Relaxed structures from a DFT study of interstitial Ti in GeSi3 (P-4m2)

They can include metastable forms and reference structures, such as a clean host or a free molecule. Learned potentials proposed many of the starting structures, and made any amorphous part.

A periodic cell (Ge12Si36Ti, charge +2, atomic moments summing to 1.3 μB), relaxed in r2SCAN:
49
Lattice="-3.8855 -7.7711 -5.4926 3.8855 -7.7711 5.4926 -7.7711 3.8855 5.4926" pbc="T T T"
Si -5.848 -5.843 -2.747
Si -1.957 -11.666 -1.412
Si -5.837 -7.775 -1.401
Si -1.982 -7.804 -1.397
Si -5.838 -3.908 -1.416
Si -1.967 -3.861 -1.413
Ge -3.911 -7.788 0.019
Ge -7.777 -3.922 -0.019
Ge -3.904 -3.927 -0.01
Ge 0.012 -3.754 0.047
Ge -0.007 -7.934 0.063
Si -3.828 -1.963 1.349
Si -7.776 -1.95 1.31
Si -0.056 -13.61 1.362
Si -3.891 -9.738 1.392
Si -7.775 -5.84 1.388
Si -3.884 -5.848 1.396
Si 0.005 -5.846 1.411
Si -0.009 -9.828 1.478
Si -0.002 -1.868 1.47
Si -5.826 -9.721 2.739
Si -5.836 -5.844 2.722
Si -1.946 -5.844 2.736
Si -9.762 -1.956 2.673
Si -5.773 -1.933 2.663
Si -1.975 -9.73 2.762
Si -9.687 -5.841 2.753
Si -1.955 -1.954 2.777
Si -5.829 -11.66 4.071
Si -5.828 -7.78 4.068
Si -1.938 -7.784 4.078
Si 1.933 -7.775 4.08
Si -5.807 -3.928 4.077
Si -1.931 -3.905 4.08
Si -5.784 0.039 4.059
Ti -7.759 -1.955 4.156
Ge -7.769 -7.786 5.458
Ge -3.89 -7.751 5.465
Ge -0.005 -7.768 5.479
Ge -3.871 -3.888 5.486
Ge -0.001 -3.901 5.49
Ge -3.878 -0.016 5.507
Si -3.889 -5.832 6.87
Si 0 -5.839 6.879
Si -3.875 -1.958 6.886
Si -5.803 -5.822 8.234
Si -1.947 -5.812 8.206
Si -5.81 -1.947 8.228
Ge -3.882 -3.893 10.956

A periodic cell (Ge12Si36Ti, charge +1, atomic moments summing to 1.7 μB), relaxed in r2SCAN:
49
Lattice="-3.8855 -7.7711 -5.4926 3.8855 -7.7711 5.4926 -7.7711 3.8855 5.4926" pbc="T T T"
Si -2.037 -9.714 -2.825
Si -5.874 -5.828 -2.746
Si -2.007 -11.668 -1.426
Si -5.858 -7.775 -1.422
Si -1.991 -7.747 -1.436
Si -5.853 -3.879 -1.427
Si -1.966 -3.875 -1.436
Ge -3.916 -7.785 -0.015
Ge -7.799 -3.87 -0.029
Ge -3.906 -3.865 -0.033
Ge -0.029 -11.758 0.064
Ge -0.017 -7.654 0.059
Si -7.804 -5.829 1.328
Si -3.852 -5.82 1.337
Si -0.087 -1.938 1.347
Si -0.028 -13.672 1.441
Si -3.916 -9.711 1.388
Si -0.034 -9.697 1.434
Si -0.017 -5.746 1.439
Si -7.801 -1.938 1.367
Si -3.919 -1.935 1.372
Si -5.863 -9.727 2.716
Si -1.986 -9.708 2.738
Si 1.935 -9.703 2.734
Si -5.779 -5.828 2.655
Si -9.716 -1.93 2.73
Si -5.865 -1.926 2.708
Si -1.993 -1.938 2.735
Si -1.968 -5.823 2.76
Si -5.827 -7.798 4.042
Si -5.826 -3.856 4.034
Si -5.854 -11.66 4.059
Si -1.969 -7.773 4.076
Si 1.908 -7.763 4.067
Ti -7.792 -5.826 4.112
Si -1.973 -3.873 4.076
Si -5.852 0.003 4.057
Ge -3.912 -7.762 5.481
Ge -0.027 -7.763 5.477
Ge -3.913 -3.887 5.479
Ge -0.042 -3.879 5.498
Ge -7.792 0.007 5.453
Ge -3.915 -0.018 5.466
Si -3.91 -5.824 6.871
Si -0.029 -5.828 6.874
Si -3.909 -1.947 6.864
Si -1.969 -5.828 8.219
Si -5.826 -1.939 8.227
Ge -3.911 -3.881 10.946

A periodic cell (Ge12Si36Ti, charge +1, atomic moments summing to 1.8 μB), relaxed in r2SCAN:
49
Lattice="-3.8855 -7.7711 -5.4926 3.8855 -7.7711 5.4926 -7.7711 3.8855 5.4926" pbc="T T T"
Ti -3.881 -7.77 -2.769
Si -5.84 -5.796 -2.753
Si -1.951 -11.661 -1.425
Si -1.856 -7.764 -1.357
Si -5.813 -3.875 -1.408
Si -1.959 -3.886 -1.429
Si -5.901 -7.77 -1.343
Ge -3.868 -11.657 -0.005
Ge -7.758 -3.88 -0.017
Ge -3.877 -3.88 -0.009
Ge -3.866 -7.768 0.057
Si 0.01 -13.519 1.309
Si 0.002 -2.031 1.314
Si -3.872 -9.732 1.399
Si 0.007 -9.721 1.409
Si -7.754 -5.806 1.388
Si -3.871 -5.803 1.396
Si 0.006 -5.828 1.41
Si -7.748 -1.94 1.367
Si -3.877 -1.938 1.374
Si -5.816 -9.713 2.733
Si -1.934 -9.709 2.745
Si -9.687 -5.848 2.732
Si -5.811 -5.816 2.733
Si -1.935 -5.825 2.746
Si -1.958 -1.969 2.748
Si -9.674 -1.926 2.723
Si -5.814 -1.946 2.724
Si -5.824 0 4.044
Si -5.797 -11.659 4.056
Si -5.797 -7.766 4.054
Si -1.932 -7.767 4.074
Si 1.928 -7.778 4.058
Si -5.798 -3.88 4.067
Si -1.921 -3.892 4.089
Ge -7.757 -7.706 5.424
Ge -7.774 -0.069 5.429
Ge -3.871 -7.765 5.478
Ge 0.008 -7.768 5.479
Ge -7.696 -3.887 5.525
Ge -3.868 -3.888 5.481
Ge -3.946 0 5.53
Si -3.875 -5.829 6.873
Si 0.007 -5.831 6.869
Si -3.878 -1.962 6.892
Si -5.811 -5.834 8.223
Si -1.933 -5.826 8.215
Si -5.82 -1.944 8.234
Ge -3.873 -3.901 10.898

A periodic cell (Ge12Si36Ti, atomic moments summing to 1.2 μB), relaxed in r2SCAN:
49
Lattice="-3.8855 -7.7711 -5.4926 3.8855 -7.7711 5.4926 -7.7711 3.8855 5.4926" pbc="T T T"
Si -1.94 -5.856 -2.741
Si -5.78 -5.843 -2.726
Si -1.927 -11.675 -1.406
Si -5.814 -7.784 -1.398
Si -1.916 -7.796 -1.401
Si -5.836 -3.913 -1.395
Si -1.933 -3.915 -1.439
Ge -3.859 -7.803 -0.005
Ge -7.758 -3.918 0.038
Ge -0.012 -3.906 0.012
Ge 0.005 -0.023 0.014
Ge -3.886 -3.997 0.126
Si 0.018 -13.627 1.403
Si -3.921 -9.75 1.385
Si 0.002 -9.755 1.391
Si -7.763 -5.865 1.414
Si 0.008 -5.851 1.394
Si -7.767 -1.976 1.421
Si 0.006 -1.966 1.406
Si -3.865 -5.929 1.464
Si -3.903 -1.978 1.501
Si -1.984 -9.743 2.712
Si -5.833 -9.743 2.767
Si -5.828 -5.857 2.772
Si -9.704 -5.847 2.758
Si -1.9 -5.845 2.762
Si -5.844 -1.968 2.779
Si -1.917 -1.955 2.772
Si 2.005 -7.75 4.023
Si -5.815 -11.679 4.113
Si -5.818 -7.806 4.097
Si -1.946 -7.777 4.078
Si -5.82 -3.908 4.091
Si -1.919 -3.903 4.088
Si -5.829 -0.03 4.109
Ti 0.039 -9.737 4.151
Ge -7.756 -7.808 5.499
Ge -3.866 -7.822 5.503
Ge -7.749 -3.917 5.513
Ge -3.867 -3.901 5.486
Ge 0.023 -3.925 5.493
Ge -3.87 -0.025 5.503
Ge 0.036 -7.714 5.58
Si -3.815 -5.858 6.86
Si -3.876 -1.968 6.896
Si 0.03 -5.803 6.955
Si -5.728 -5.81 8.181
Si -5.824 -1.939 8.22
Si -1.924 -5.856 8.278

A periodic cell (Ge12Si36Ti, atomic moments summing to 1.2 μB), relaxed in r2SCAN:
49
Lattice="-3.8855 -7.7711 -5.4926 3.8855 -7.7711 5.4926 -7.7711 3.8855 5.4926" pbc="T T T"
Si -1.943 -9.709 -2.729
Si -5.822 -5.799 -2.712
Si -1.945 -5.808 -2.721
Si -1.965 -11.657 -1.406
Si -5.82 -7.751 -1.403
Si -1.955 -7.764 -1.403
Si -5.816 -3.873 -1.361
Si -1.973 -3.861 -1.406
Ge -3.881 -11.64 0.021
Ge -3.883 -7.753 0.016
Ge -7.758 -7.744 0.008
Ge -7.766 -3.87 0.028
Ge -3.876 -3.87 0.035
Ge -11.603 -3.856 0.054
Si -0.001 -5.729 1.331
Si -0.004 -13.563 1.437
Si -0.031 -9.78 1.359
Si -3.876 -9.702 1.402
Si -7.776 -5.814 1.416
Si -3.873 -5.814 1.415
Si -7.774 -1.931 1.422
Si -3.88 -1.944 1.437
Si -0.004 -1.928 1.43
Si -5.821 -9.7 2.744
Si -5.822 -5.795 2.747
Si -1.966 -9.746 2.784
Ti 0 -7.75 2.753
Si -1.944 -5.779 2.773
Si -5.824 -1.927 2.758
Si -1.939 -1.925 2.774
Si -5.806 -11.629 4.098
Si -5.83 -7.747 4.054
Si -5.806 -3.859 4.086
Si -1.928 -3.865 4.112
Si -5.808 0.025 4.081
Si -1.981 -7.778 4.186
Si 1.996 -7.731 4.166
Ge -7.756 -3.878 5.45
Ge -7.774 0.082 5.447
Ge -7.772 -7.801 5.453
Ge -3.937 -7.744 5.535
Ge -3.875 -3.862 5.501
Ge 0.034 -7.749 5.612
Si -3.886 -5.785 6.91
Si 0.008 -5.782 6.932
Si -3.877 -1.917 6.881
Si -5.82 -5.818 8.244
Si -5.802 -1.921 8.224
Si -1.937 -5.791 8.256

A periodic cell (Ge12Si36Ti, charge -1, atomic moments summing to 0.7 μB), relaxed in r2SCAN:
49
Lattice="-3.8855 -7.7711 -5.4926 3.8855 -7.7711 5.4926 -7.7711 3.8855 5.4926" pbc="T T T"
Si -1.967 -9.683 -2.71
Si -5.857 -5.815 -2.707
Si -1.943 -5.814 -2.714
Si -1.971 -11.628 -1.401
Si -5.872 -7.762 -1.387
Si -1.978 -7.751 -1.391
Si -5.874 -3.869 -1.374
Si -2.017 -3.894 -1.406
Ge -0.031 -11.645 0.017
Ge -3.922 -7.752 0.02
Ge -0.025 -7.746 0.01
Ge -7.837 -3.86 0.006
Ge -3.929 -3.876 0.045
Ge -0.034 -15.433 0.098
Ge -0.056 -3.951 0.108
Si -3.931 -9.692 1.418
Si -0.073 -9.697 1.399
Si -7.824 -5.808 1.398
Si -3.934 -5.817 1.424
Si -7.808 -1.929 1.404
Si -3.935 -1.932 1.428
Si -0.014 -13.533 1.467
Si -0.025 -5.862 1.467
Si -0.061 -1.903 1.489
Si -5.883 -9.669 2.744
Si 1.855 -9.731 2.743
Si -1.996 -9.698 2.778
Si -5.88 -5.812 2.766
Si -1.991 -5.815 2.777
Si 1.936 -5.802 2.781
Si -5.882 -1.944 2.76
Si -2 -1.929 2.776
Si -5.856 -11.603 4.02
Si -5.866 -0.003 4.043
Si -1.989 -7.762 4.108
Si -5.87 -7.748 4.092
Si 1.901 -7.741 4.068
Si -5.856 -3.876 4.098
Si -1.991 -3.864 4.094
Ti -7.792 1.962 4.152
Ge -3.93 -7.755 5.516
Ge -0.025 -7.778 5.503
Ge -3.916 -3.868 5.525
Ge -0.037 -3.856 5.499
Ge -3.944 0.021 5.498
Si -3.933 -5.813 6.899
Si 0.006 -5.82 6.872
Si -3.935 -1.913 6.894
Si -1.902 -5.789 8.202

A periodic cell (Ge24Si72Ti, charge +2, atomic moments summing to 1.3 μB), relaxed in r2SCAN:
97
Lattice="7.7711 0 -10.9852 3.8855 11.6566 -5.4926 7.7711 3.8855 10.9852" pbc="T T T"
Si 9.711 7.804 -12.361
Si 13.601 11.627 -12.363
Si 9.721 11.655 -12.378
Ge 11.663 7.767 -10.983
Ge 11.657 11.648 -10.978
Si 7.779 5.834 -9.558
Si 11.654 5.839 -9.562
Si 7.791 9.714 -9.59
Si 11.665 9.709 -9.574
Si 15.538 13.598 -9.58
Si 7.697 1.909 -9.493
Si 9.714 1.931 -8.173
Si 9.718 5.825 -8.224
Si 9.721 9.698 -8.241
Si 13.607 9.705 -8.239
Si 13.597 13.593 -8.243
Si 5.82 3.909 -6.87
Si 9.716 3.9 -6.874
Si 5.837 7.764 -6.883
Si 9.718 7.773 -6.883
Si 13.599 7.77 -6.891
Si 5.837 11.578 -6.914
Si 9.74 11.65 -6.91
Si 13.597 11.653 -6.903
Ge 7.769 3.881 -5.487
Ge 11.662 3.882 -5.482
Ge 7.777 7.756 -5.491
Ge 11.662 7.768 -5.491
Ge 7.837 11.589 -5.476
Ge 11.667 11.65 -5.491
Ge 15.537 11.665 -5.508
Ge 19.365 15.48 -5.471
Si 3.903 1.935 -4.097
Si 7.775 1.941 -4.092
Si 3.905 5.831 -4.097
Si 7.778 5.823 -4.08
Si 11.655 5.833 -4.089
Si 3.892 9.677 -4.059
Si 7.775 9.678 -4.058
Si 11.655 9.713 -4.09
Si 15.518 9.721 -4.112
Si 11.681 13.599 -4.099
Si 15.548 13.598 -4.09
Si 5.836 1.929 -2.754
Si 13.597 5.819 -2.754
Si 13.597 9.711 -2.751
Si 17.475 9.82 -2.81
Si 5.835 5.827 -2.746
Si 9.721 5.822 -2.745
Si 5.833 9.697 -2.732
Si 9.726 9.704 -2.74
Si 9.786 13.604 -2.703
Si 13.614 13.592 -2.746
Si 17.479 13.608 -2.743
Si 1.964 4.001 -1.502
Si 5.852 3.875 -1.422
Si 9.712 3.881 -1.409
Si 13.577 3.88 -1.42
Si 5.833 7.761 -1.389
Si 9.717 7.766 -1.401
Si 13.588 7.762 -1.417
Si 9.713 11.643 -1.39
Si 13.595 11.652 -1.406
Ti 1.931 1.958 -0.009
Ge 3.918 3.92 -0.015
Ge 7.779 3.885 0.003
Ge 11.649 3.878 -0.001
Ge 7.78 7.77 0.002
Ge 11.657 7.772 0.002
Ge 15.525 7.798 -0.014
Ge 11.663 11.646 -0.001
Ge 15.529 11.646 -0.002
Ge 7.776 11.651 0.01
Ge 15.538 15.534 -0.014
Si 7.765 5.832 1.4
Si 11.629 5.829 1.389
Si 7.776 9.71 1.409
Si 11.654 9.713 1.406
Si 11.639 13.599 1.391
Si 3.957 1.914 1.473
Si 5.835 5.828 2.747
Si 9.7 5.823 2.745
Si 9.715 9.706 2.747
Si 13.592 9.711 2.745
Si 9.71 13.584 2.742
Si 13.597 13.554 2.703
Si 13.52 5.847 2.788
Si 5.831 3.907 4.109
Si 9.714 3.884 4.083
Si 9.711 7.767 4.089
Si 9.711 11.65 4.09
Ge 7.784 3.883 5.492
Ge 7.774 7.767 5.486
Ge 11.64 7.768 5.498
Ge 11.654 11.65 5.478
Si 7.76 5.831 6.894
Si 9.719 5.852 8.198

A periodic cell (Ge24Si72Ti, atomic moments summing to 1.6 μB), relaxed in r2SCAN:
97
Lattice="7.7711 0 -10.9852 3.8855 11.6566 -5.4926 7.7711 3.8855 10.9852" pbc="T T T"
Si 9.718 9.71 -13.729
Si 9.717 7.785 -12.38
Si 9.724 11.648 -12.38
Si 13.607 11.628 -12.38
Ge 7.772 7.76 -10.989
Ge 11.662 7.765 -10.985
Ge 11.667 11.643 -10.983
Ge 7.773 11.652 -10.989
Si 7.78 5.836 -9.563
Si 11.665 5.836 -9.568
Si 7.792 9.713 -9.587
Si 11.667 9.71 -9.572
Si 15.545 13.595 -9.582
Si 7.699 1.93 -9.515
Si 9.726 1.909 -8.194
Si 5.834 5.815 -8.237
Si 9.724 5.814 -8.237
Si 9.724 9.696 -8.24
Si 13.609 9.703 -8.238
Si 13.605 13.59 -8.243
Si 5.83 3.895 -6.882
Si 9.722 3.884 -6.896
Si 5.839 7.756 -6.89
Si 9.718 7.764 -6.897
Si 13.605 7.771 -6.894
Si 5.841 11.576 -6.944
Si 9.735 11.649 -6.908
Si 13.606 11.654 -6.904
Ge 3.884 3.88 -5.491
Ge 7.781 3.877 -5.495
Ge 11.663 3.878 -5.494
Ge 7.782 7.758 -5.494
Ge 11.662 7.765 -5.497
Ge 7.821 11.598 -5.487
Ge 11.669 11.648 -5.498
Ge 15.548 11.654 -5.504
Ge 19.396 15.484 -5.482
Si 3.907 1.944 -4.085
Si 7.781 1.939 -4.09
Si 3.905 5.833 -4.093
Si 7.783 5.823 -4.082
Si 11.66 5.829 -4.088
Si 3.9 9.69 -4.06
Si 7.781 9.688 -4.064
Si 11.66 9.713 -4.09
Si 15.534 9.717 -4.098
Si 11.687 13.598 -4.093
Si 15.556 13.596 -4.088
Si 1.961 1.938 -2.773
Si 5.843 1.927 -2.751
Si 13.603 5.816 -2.753
Si 13.6 9.706 -2.753
Si 17.49 9.765 -2.789
Si 5.842 5.818 -2.748
Si 9.724 5.821 -2.745
Si 5.842 9.69 -2.735
Si 9.727 9.698 -2.742
Si 9.781 13.595 -2.708
Si 13.622 13.589 -2.743
Si 1.956 3.975 -1.465
Si 5.856 3.876 -1.424
Si 9.722 3.882 -1.411
Si 13.596 3.882 -1.415
Si 5.834 7.758 -1.397
Si 9.719 7.766 -1.402
Si 13.59 7.764 -1.423
Si 9.718 11.64 -1.396
Si 13.602 11.649 -1.407
Ti 1.944 1.94 0.005
Ge 3.939 3.911 -0.01
Ge 7.785 3.879 -0.005
Ge 11.662 3.875 -0.005
Ge 7.778 7.764 0.001
Ge 11.663 7.764 -0.003
Ge 15.507 7.801 -0.012
Ge 7.778 11.641 0.005
Ge 11.664 11.64 -0.002
Si 7.774 5.826 1.404
Si 11.647 5.827 1.398
Si 7.781 9.707 1.416
Si 11.665 9.707 1.411
Si 11.648 13.597 1.396
Si 3.973 1.931 1.466
Si 5.84 5.826 2.748
Si 9.711 5.819 2.745
Si 9.724 9.701 2.747
Si 13.606 13.54 2.706
Si 9.716 13.587 2.741
Si 13.553 5.827 2.783
Si 5.839 3.9 4.101
Si 9.719 3.884 4.085
Si 9.719 7.766 4.087
Si 9.72 11.652 4.082
Ge 7.786 3.886 5.497
Ge 7.778 7.763 5.489
Ge 11.661 11.654 5.483
Si 7.776 5.834 6.908

A periodic cell (Ge24Si72Ti, charge -1, atomic moments summing to 1.1 μB), relaxed in r2SCAN:
97
Lattice="7.7711 0 -10.9852 3.8855 11.6566 -5.4926 7.7711 3.8855 10.9852" pbc="T T T"
Si 9.72 9.71 -13.726
Si 9.706 7.788 -12.369
Si 13.605 11.64 -12.388
Si 9.723 11.652 -12.381
Ge 7.766 7.763 -10.973
Ge 11.658 7.765 -10.98
Ge 11.667 11.645 -10.983
Ge 7.776 11.654 -10.986
Si 7.775 5.834 -9.559
Si 11.66 5.832 -9.57
Si 7.778 9.722 -9.575
Si 11.662 9.714 -9.573
Si 15.546 13.595 -9.581
Si 7.688 1.92 -9.522
Si 9.721 1.909 -8.231
Si 5.835 5.826 -8.235
Si 9.721 5.814 -8.235
Si 9.72 9.699 -8.241
Si 13.604 9.704 -8.24
Si 13.605 13.589 -8.242
Si 5.829 3.904 -6.884
Si 9.717 3.871 -6.905
Si 5.832 7.764 -6.877
Si 9.716 7.767 -6.894
Si 13.601 7.774 -6.899
Si 5.841 11.623 -6.937
Si 9.724 11.651 -6.907
Si 13.604 11.653 -6.902
Ge 3.89 3.881 -5.483
Ge 7.781 3.874 -5.493
Ge 11.658 3.877 -5.497
Ge 3.884 7.763 -5.487
Ge 7.781 7.759 -5.485
Ge 11.661 7.766 -5.493
Ge 7.822 11.59 -5.47
Ge 11.66 11.65 -5.501
Ge 15.549 11.65 -5.5
Ge 19.389 15.478 -5.459
Si 3.906 1.947 -4.091
Si 7.778 1.938 -4.086
Si 3.893 5.827 -4.078
Si 7.784 5.822 -4.079
Si 11.667 5.828 -4.086
Si 3.897 9.689 -4.051
Si 7.783 9.69 -4.055
Si 11.655 9.717 -4.087
Si 15.538 9.715 -4.09
Si 11.677 13.597 -4.09
Si 15.558 13.598 -4.087
Si 5.837 1.927 -2.755
Si 13.596 9.703 -2.753
Si 17.483 9.751 -2.762
Si 5.841 5.818 -2.747
Si 9.728 5.823 -2.744
Si 13.608 5.814 -2.75
Si 5.841 9.689 -2.731
Si 9.726 9.701 -2.735
Si 9.768 13.597 -2.711
Si 13.619 13.588 -2.745
Si 1.953 3.944 -1.474
Si 5.843 3.875 -1.422
Si 9.719 3.884 -1.41
Si 13.601 3.881 -1.408
Si 5.834 7.759 -1.392
Si 9.723 7.769 -1.399
Si 13.6 7.764 -1.417
Si 9.722 11.646 -1.391
Si 13.603 11.647 -1.407
Ti 1.939 1.937 -0.001
Ge 3.932 3.898 0.004
Ge 7.777 3.877 -0.005
Ge 11.662 3.879 -0.004
Ge 7.78 7.762 0.006
Ge 11.668 7.763 -0.001
Ge 15.51 7.788 0.01
Ge 7.773 11.641 0.003
Ge 11.667 11.643 0.006
Si 7.772 5.823 1.408
Si 11.655 5.83 1.404
Si 7.778 9.709 1.416
Si 11.667 9.706 1.414
Si 11.653 13.603 1.404
Si 3.977 1.922 1.454
Si 5.833 5.825 2.746
Si 9.712 5.818 2.746
Si 9.722 9.699 2.748
Si 9.716 13.589 2.743
Si 13.6 13.568 2.735
Si 13.561 5.831 2.782
Si 5.838 3.9 4.101
Si 9.72 3.883 4.087
Si 9.72 7.767 4.093
Si 9.72 11.652 4.085
Ge 7.784 3.887 5.499
Ge 7.769 7.766 5.487
Si 7.773 5.838 6.898
Si 9.729 5.833 8.17

A periodic cell (Ge24Si72Ti, charge +1, atomic moments summing to 1.8 μB), relaxed in r2SCAN:
97
Lattice="7.7711 0 -10.9852 3.8855 11.6566 -5.4926 7.7711 3.8855 10.9852" pbc="T T T"
Si 9.713 9.715 -13.729
Si 9.714 7.787 -12.374
Si 9.716 11.648 -12.372
Si 13.601 11.64 -12.379
Ge 11.659 7.774 -10.984
Ge 11.662 11.651 -10.983
Si 7.774 5.848 -9.561
Si 11.658 5.849 -9.565
Si 7.788 9.717 -9.589
Si 11.665 9.716 -9.576
Si 15.538 13.601 -9.584
Si 7.687 1.942 -9.527
Si 9.719 1.931 -8.203
Si 5.825 5.821 -8.236
Si 9.718 5.828 -8.232
Si 9.721 9.706 -8.241
Si 13.605 9.708 -8.237
Si 13.6 13.594 -8.241
Si 5.827 3.898 -6.876
Si 9.715 3.893 -6.889
Si 5.832 7.758 -6.882
Si 9.716 7.774 -6.889
Si 13.6 7.773 -6.889
Si 5.833 11.573 -6.938
Si 9.733 11.656 -6.906
Si 13.6 11.656 -6.898
Ge 7.775 3.883 -5.489
Ge 11.657 3.885 -5.49
Ge 7.776 7.765 -5.491
Ge 11.659 7.771 -5.493
Ge 7.819 11.606 -5.487
Ge 11.664 11.655 -5.495
Ge 15.542 11.66 -5.501
Ge 19.383 15.493 -5.483
Si 3.901 1.947 -4.09
Si 7.777 1.943 -4.092
Si 3.901 5.833 -4.094
Si 7.78 5.829 -4.085
Si 11.656 5.834 -4.09
Si 3.893 9.694 -4.067
Si 7.775 9.694 -4.068
Si 11.655 9.718 -4.092
Si 15.529 9.719 -4.101
Si 11.68 13.602 -4.096
Si 15.55 13.6 -4.09
Si 5.837 1.937 -2.753
Si 13.598 5.823 -2.752
Si 13.596 9.713 -2.752
Si 17.484 9.768 -2.786
Si 5.838 5.827 -2.749
Si 9.72 5.824 -2.744
Si 5.834 9.701 -2.737
Si 9.722 9.703 -2.742
Si 9.778 13.598 -2.703
Si 13.614 13.595 -2.744
Si 5.851 3.882 -1.418
Si 9.716 3.883 -1.405
Si 13.584 3.885 -1.414
Si 1.948 3.974 -1.448
Si 5.83 7.765 -1.394
Si 9.712 7.767 -1.399
Si 13.581 7.769 -1.417
Si 9.713 11.64 -1.39
Si 13.598 11.653 -1.403
Ti 1.942 1.941 0.003
Ge 3.937 3.925 0.003
Ge 7.78 3.886 -0.001
Ge 11.654 3.88 -0.002
Ge 7.772 7.771 0.001
Ge 11.654 7.77 -0.001
Ge 15.495 7.813 -0.001
Ge 11.66 11.644 -0.001
Ge 7.771 11.651 0.005
Ge 15.539 11.653 -0.003
Si 7.768 5.832 1.401
Si 11.64 5.829 1.396
Si 7.774 9.713 1.409
Si 11.658 9.711 1.408
Si 11.64 13.599 1.391
Si 3.976 1.942 1.457
Si 5.835 5.832 2.749
Si 9.705 5.825 2.746
Si 9.716 9.708 2.747
Si 13.598 13.542 2.704
Si 9.709 13.591 2.741
Si 13.544 5.829 2.786
Si 5.832 3.904 4.106
Si 9.713 3.887 4.089
Si 9.712 7.77 4.092
Si 9.714 11.655 4.09
Ge 7.78 3.89 5.497
Ge 11.651 3.885 5.492
Ge 7.772 7.768 5.49
Ge 11.649 7.772 5.495
Ge 11.655 11.656 5.487
Si 7.767 5.836 6.901
Si 9.722 5.825 8.208

A periodic cell (Ge12Si36Ti, charge +3, net moment 1 μB), relaxed in HSE06:
49
Lattice="-3.8855 -7.7711 -5.4926 3.8855 -7.7711 5.4926 -7.7711 3.8855 5.4926" pbc="T T T"
Si -1.942 -9.73 -2.72
Si -1.938 -5.853 -2.653
Si -5.903 -5.849 -2.689
Si -1.96 -11.687 -1.41
Si -5.821 -7.809 -1.382
Si -1.941 -7.82 -1.365
Si -5.805 -3.879 -1.398
Si -1.946 -3.884 -1.372
Ge -0.03 -11.629 0.007
Ge -7.754 -7.795 0.014
Ge -3.893 -7.785 0.017
Ge -0.001 -7.783 0.021
Ge -7.741 -3.947 0
Ge -3.887 -3.906 0.026
Ge -0.009 -3.911 0.023
Ge -0.048 -0.063 0.019
Si -3.867 -9.734 1.402
Si 0.012 -9.715 1.429
Si -7.796 -5.868 1.421
Si -3.856 -5.852 1.398
Si -0.006 -5.849 1.415
Si -3.856 -1.965 1.402
Si 0.005 -1.985 1.439
Si -0.055 -13.616 1.504
Si -7.716 -1.953 1.494
Si -5.825 -9.743 2.71
Si -1.942 -9.732 2.75
Si -5.82 -5.751 2.687
Si 1.933 -5.846 2.747
Si 1.945 -9.74 2.768
Si -1.938 -5.839 2.759
Si -5.75 -1.973 2.793
Si -1.94 -1.964 2.767
Si -5.841 -11.789 4.034
Si -5.809 -7.686 4.034
Si -1.908 -7.795 4.068
Si 1.926 -7.781 4.073
Si -5.825 -3.906 4.143
Si -1.932 -3.904 4.092
Si -5.834 -0.036 4.14
Ti -5.837 -9.738 5.454
Ge -3.831 -7.755 5.488
Ge 0.006 -7.804 5.504
Ge -3.857 -3.904 5.502
Ge -0.005 -3.899 5.5
Si -3.909 -5.833 6.907
Si 0.009 -5.846 6.861
Si -3.904 -1.969 6.905
Si -1.934 -5.954 8.183

A periodic cell (Ge12Si36Ti, charge +2, net moment 2 μB), relaxed in HSE06:
49
Lattice="-3.8855 -7.7711 -5.4926 3.8855 -7.7711 5.4926 -7.7711 3.8855 5.4926" pbc="T T T"
Si -1.945 -9.715 -2.734
Si -5.887 -5.824 -2.699
Si -1.937 -5.831 -2.68
Si -1.964 -11.661 -1.41
Si -5.827 -7.786 -1.393
Si -1.943 -7.795 -1.384
Si -5.81 -3.859 -1.4
Si -1.938 -3.864 -1.394
Ge -0.032 -11.604 -0.002
Ge -7.761 -7.78 0.009
Ge -3.894 -7.767 0.007
Ge -0.002 -7.765 0.008
Ge -7.75 -3.928 -0.007
Ge -3.877 -3.879 0.006
Ge -0.001 -3.892 0.008
Ge -0.044 -0.057 0.005
Si -3.879 -9.709 1.403
Si 0.004 -9.695 1.416
Si -7.798 -5.847 1.401
Si -3.857 -5.823 1.38
Si -0.002 -5.828 1.4
Si 0.001 -1.97 1.422
Si -3.862 -1.942 1.39
Si -0.064 -13.606 1.464
Si -7.708 -1.929 1.463
Si -5.829 -9.719 2.738
Si -1.946 -9.708 2.747
Si -1.937 -5.818 2.747
Si 1.934 -5.825 2.747
Si -5.822 -5.747 2.672
Si 1.943 -9.714 2.75
Si -5.764 -1.95 2.782
Si -1.943 -1.943 2.755
Si -5.846 -11.789 4.043
Si -5.818 -7.642 4.043
Si -1.915 -7.768 4.065
Si 1.927 -7.767 4.069
Si -5.827 -3.889 4.117
Si -1.94 -3.882 4.086
Si -5.828 -0.008 4.113
Ti -5.832 -9.716 5.452
Ge 0.005 -7.779 5.489
Ge -3.838 -7.729 5.477
Ge -3.869 -3.884 5.496
Ge -0.012 -3.876 5.498
Si -3.907 -5.816 6.889
Si 0.013 -5.829 6.855
Si -3.9 -1.95 6.902
Si -1.934 -5.911 8.169
